Relaxed crystal structures

CuBiSb2 (P4/nmm), relaxed in r2SCAN+rVV10:
{"group": "P4/nmm", "origin": 2, "cell": {"a": 3.193, "c": 20.562}, "sites": [["Cu", "2c", 0.25, 0.25, 0.0272], ["Bi", "2c", 0.25, 0.25, 0.5821], ["Sb", "2c", 0.25, 0.25, 0.7264], ["Sb", "2c", 0.25, 0.25, 0.8924]]}

CuBiSb2 (P4/nmm), relaxed in r2SCAN+rVV10:
{"group": "P4/nmm", "origin": 2, "cell": {"a": 4.305, "c": 11.507}, "sites": [["Cu", "2a", 0.75, 0.25, 0], ["Sb", "2c", 0.25, 0.25, 0.1232], ["Sb", "2c", 0.25, 0.25, 0.3902], ["Bi", "2c", 0.25, 0.25, 0.6678]]}

CuSb (P4/nmm), no spin, relaxed in r2SCAN+rVV10:
{"group": "P4/nmm", "origin": 2, "cell": {"a": 3.342, "c": 7.625}, "sites": [["Cu", "2a", 0.75, 0.25, 0], ["Sb", "2c", 0.25, 0.25, 0.2813]]}

CuBiSb2 (P-3m1), relaxed in r2SCAN+rVV10:
{"group": "P-3m1", "cell": {"a": 4.209, "c": 6.6}, "sites": [["Cu", "1a", 0, 0, 0], ["Sb", "2d", "1/3", "2/3", 0.1855], ["Bi", "1b", 0, 0, 0.5]]}

CuBiSb2 (P-3), relaxed in r2SCAN+rVV10:
{"group": "P-3", "cell": {"a": 4.352, "c": 39.442}, "sites": [["Cu", "6g", 0.3269, -0.0053, 0.0262], ["Sb", "2d", "2/3", "1/3", 0.0799], ["Sb", "2c", 0, 0, 0.1286], ["Sb", "2d", "1/3", "2/3", 0.1696], ["Bi", "2d", "2/3", "1/3", 0.2278], ["Sb", "2c", 0, 0, 0.2694], ["Bi", "2d", "1/3", "2/3", 0.3296], ["Sb", "2d", "2/3", "1/3", 0.3707], ["Bi", "2c", 0, 0, 0.4311], ["Sb", "2d", "1/3", "2/3", 0.4721]]}

CuBiSb2 (P-3), relaxed in r2SCAN+rVV10:
{"group": "P-3", "cell": {"a": 4.408, "c": 64.719}, "sites": [["Cu", "6g", 0.3364, 0.0064, 0.0155], ["Cu", "2c", 0, 0, 0.0475], ["Cu", "2d", "1/3", "2/3", 0.046], ["Sb", "2d", "2/3", "1/3", 0.0568], ["Sb", "2c", 0, 0, 0.0979], ["Sb", "2d", "1/3", "2/3", 0.1207], ["Sb", "2d", "2/3", "1/3", 0.1551], ["Sb", "2c", 0, 0, 0.1779], ["Bi", "2d", "1/3", "2/3", 0.2147], ["Sb", "2d", "2/3", "1/3", 0.239], ["Bi", "2c", 0, 0, 0.2758], ["Sb", "2d", "1/3", "2/3", 0.3], ["Bi", "2d", "2/3", "1/3", 0.3367], ["Sb", "2c", 0, 0, 0.361], ["Bi", "2d", "1/3", "2/3", 0.3977], ["Sb", "2d", "2/3", "1/3", 0.422], ["Bi", "2c", 0, 0, 0.4586], ["Sb", "2d", "1/3", "2/3", 0.483]]}

CuBiSb2 (P-3), relaxed in r2SCAN+rVV10:
{"group": "P-3", "cell": {"a": 4.371, "c": 123.833}, "sites": [["Cu", "1a", 0, 0, 0], ["Cu", "2d", "1/3", "2/3", -0.0001], ["Cu", "6g", 0.6658, -0.0019, 0.0166], ["Cu", "6g", 0.3367, 0.0046, 0.033], ["Cu", "2c", 0, 0, 0.0495], ["Cu", "2d", "1/3", "2/3", 0.0493], ["Sb", "2d", "2/3", "1/3", 0.056], ["Sb", "2c", 0, 0, 0.0776], ["Sb", "2d", "1/3", "2/3", 0.0897], ["Sb", "2d", "2/3", "1/3", 0.1081], ["Sb", "2c", 0, 0, 0.1202], ["Sb", "2d", "1/3", "2/3", 0.1383], ["Sb", "2d", "2/3", "1/3", 0.1504], ["Sb", "2c", 0, 0, 0.1684], ["Sb", "2d", "1/3", "2/3", 0.1805], ["Sb", "2d", "2/3", "1/3", 0.1984], ["Bi", "2c", 0, 0, 0.2113], ["Sb", "2d", "1/3", "2/3", 0.2307], ["Bi", "2d", "2/3", "1/3", 0.2436], ["Sb", "2c", 0, 0, 0.2629], ["Bi", "2d", "1/3", "2/3", 0.2758], ["Sb", "2d", "2/3", "1/3", 0.2951], ["Bi", "2c", 0, 0, 0.3079], ["Sb", "2d", "1/3", "2/3", 0.3272], ["Bi", "2d", "2/3", "1/3", 0.34], ["Sb", "2c", 0, 0, 0.3592], ["Bi", "2d", "1/3", "2/3", 0.3721], ["Sb", "2d", "2/3", "1/3", 0.3911], ["Bi", "2c", 0, 0, 0.4042], ["Sb", "2d", "1/3", "2/3", 0.4229], ["Bi", "2d", "2/3", "1/3", 0.4362], ["Sb", "2c", 0, 0, 0.4542], ["Bi", "2d", "1/3", "2/3", 0.4682], ["Sb", "2d", "2/3", "1/3", 0.4849], ["Bi", "1b", 0, 0, 0.5]]}

BiSb (R3m), no spin, relaxed in r2SCAN+rVV10:
{"group": "R3m", "cell": {"a": 4.436, "c": 11.683}, "sites": [["Bi", "3a", 0, 0, 0.2335], ["Sb", "3a", 0, 0, 0.7668]]}

CuBiSb2 (P3), relaxed in r2SCAN+rVV10:
{"group": "P3", "cell": {"a": 4.38, "c": 104.6}, "sites": [["Sb", "1b", "1/3", "2/3", 0], ["Cu", "1a", 0, 0, 0.0079], ["Cu", "1c", "2/3", "1/3", 0.0077], ["Cu", "3d", 0.6632, -0.0029, 0.0272], ["Cu", "1a", 0, 0, 0.0466], ["Cu", "1b", "1/3", "2/3", 0.0469], ["Cu", "1c", "2/3", "1/3", 0.0468], ["Cu", "3d", 0.3317, 0.0005, 0.0664], ["Cu", "3d", 0.6657, 0.003, 0.0859], ["Cu", "1a", 0, 0, 0.1052], ["Cu", "1b", "1/3", "2/3", 0.1054], ["Sb", "1c", "2/3", "1/3", 0.1132], ["Sb", "1a", 0, 0, 0.1387], ["Sb", "1b", "1/3", "2/3", 0.1531], ["Sb", "1c", "2/3", "1/3", 0.1748], ["Sb", "1a", 0, 0, 0.1891], ["Sb", "1b", "1/3", "2/3", 0.2104], ["Sb", "1c", "2/3", "1/3", 0.2247], ["Sb", "1a", 0, 0, 0.2459], ["Bi", "1b", "1/3", "2/3", 0.2611], ["Sb", "1c", "2/3", "1/3", 0.2841], ["Bi", "1a", 0, 0, 0.2992], ["Sb", "1b", "1/3", "2/3", 0.3221], ["Bi", "1c", "2/3", "1/3", 0.3372], ["Sb", "1a", 0, 0, 0.3601], ["Bi", "1b", "1/3", "2/3", 0.3752], ["Sb", "1c", "2/3", "1/3", 0.3981], ["Bi", "1a", 0, 0, 0.4132], ["Sb", "1b", "1/3", "2/3", 0.436], ["Bi", "1c", "2/3", "1/3", 0.4511], ["Sb", "1a", 0, 0, 0.4739], ["Bi", "1b", "1/3", "2/3", 0.489], ["Sb", "1c", "2/3", "1/3", 0.5118], ["Bi", "1a", 0, 0, 0.5269], ["Sb", "1b", "1/3", "2/3", 0.5497], ["Bi", "1c", "2/3", "1/3", 0.5648], ["Sb", "1a", 0, 0, 0.5876], ["Bi", "1b", "1/3", "2/3", 0.6027], ["Sb", "1c", "2/3", "1/3", 0.6255], ["Bi", "1a", 0, 0, 0.6406], ["Sb", "1b", "1/3", "2/3", 0.6634], ["Bi", "1c", "2/3", "1/3", 0.6785], ["Sb", "1a", 0, 0, 0.7013], ["Bi", "1b", "1/3", "2/3", 0.7164], ["Sb", "1c", "2/3", "1/3", 0.7393], ["Bi", "1a", 0, 0, 0.7544], ["Sb", "1b", "1/3", "2/3", 0.7772], ["Bi", "1c", "2/3", "1/3", 0.7923], ["Sb", "1a", 0, 0, 0.8152], ["Bi", "1b", "1/3", "2/3", 0.8303], ["Sb", "1c", "2/3", "1/3", 0.8534], ["Sb", "1a", 0, 0, 0.8676], ["Sb", "1b", "1/3", "2/3", 0.8888], ["Sb", "1c", "2/3", "1/3", 0.9031], ["Sb", "1a", 0, 0, 0.9243], ["Sb", "1b", "1/3", "2/3", 0.9386], ["Sb", "1c", "2/3", "1/3", 0.9602], ["Sb", "1a", 0, 0, 0.9747]]}

CuBiSb2 (P-3), relaxed in r2SCAN+rVV10:
{"group": "P-3", "cell": {"a": 4.363, "c": 65.924}, "sites": [["Cu", "6g", 0.3364, 0.0028, 0.0154], ["Cu", "2c", 0, 0, 0.0458], ["Cu", "2d", "1/3", "2/3", 0.046], ["Bi", "2d", "2/3", "1/3", 0.063], ["Sb", "2c", 0, 0, 0.1033], ["Sb", "2d", "1/3", "2/3", 0.1264], ["Sb", "2d", "2/3", "1/3", 0.1604], ["Sb", "2c", 0, 0, 0.1832], ["Sb", "2d", "1/3", "2/3", 0.2172], ["Sb", "2d", "2/3", "1/3", 0.2399], ["Bi", "2c", 0, 0, 0.2767], ["Sb", "2d", "1/3", "2/3", 0.3008], ["Bi", "2d", "2/3", "1/3", 0.3375], ["Sb", "2c", 0, 0, 0.3616], ["Bi", "2d", "1/3", "2/3", 0.3983], ["Sb", "2d", "2/3", "1/3", 0.4224], ["Bi", "2c", 0, 0, 0.4589], ["Sb", "2d", "1/3", "2/3", 0.4831]]}

CuBiSb2 (C2/m), relaxed in r2SCAN+rVV10:
{"group": "C2/m", "cell": {"a": 54.214, "b": 4.29, "c": 7.436, "beta": 96.14}, "sites": [["Cu", "4i", 0.2119, 0, 0.1861], ["Cu", "4i", 0.2394, 0, 0.9176], ["Cu", "4i", 0.2577, 0, 0.2904], ["Cu", "4i", 0.2679, 0, 0.655], ["Bi", "4i", 0.3307, 0, 0.3567], ["Bi", "4i", 0.4066, 0, 0.0804], ["Bi", "4i", 0.4389, 0, 0.4443], ["Bi", "4i", 0.4839, 0, 0.8186], ["Sb", "4i", 0.014, 0, 0.6742], ["Sb", "4i", 0.063, 0, 0.0618], ["Sb", "4i", 0.091, 0, 0.4102], ["Sb", "4i", 0.1381, 0, 0.7841], ["Sb", "4i", 0.1631, 0, 0.1439], ["Sb", "4i", 0.218, 0, 0.5411], ["Sb", "4i", 0.2884, 0, 0.0117], ["Sb", "4i", 0.3645, 0, 0.7119]]}

CuSb3 (C2/m), no spin, relaxed in r2SCAN+rVV10:
{"group": "C2/m", "cell": {"a": 52.791, "b": 4.246, "c": 7.356, "beta": 97.12}, "sites": [["Cu", "4i", 0.2112, 0, 0.1859], ["Cu", "4i", 0.239, 0, 0.9152], ["Cu", "4i", 0.2582, 0, 0.2902], ["Cu", "4i", 0.2681, 0, 0.6504], ["Sb", "4i", 0.3343, 0, 0.3557], ["Sb", "4i", 0.4103, 0, 0.0865], ["Sb", "4i", 0.4407, 0, 0.4465], ["Sb", "4i", 0.4851, 0, 0.8199], ["Sb", "4i", 0.0147, 0, 0.6805], ["Sb", "4i", 0.0597, 0, 0.0501], ["Sb", "4i", 0.0885, 0, 0.4121], ["Sb", "4i", 0.135, 0, 0.7782], ["Sb", "4i", 0.1612, 0, 0.1452], ["Sb", "4i", 0.2159, 0, 0.5426], ["Sb", "4i", 0.2897, 0, 0.0151], ["Sb", "4i", 0.3673, 0, 0.7124]]}
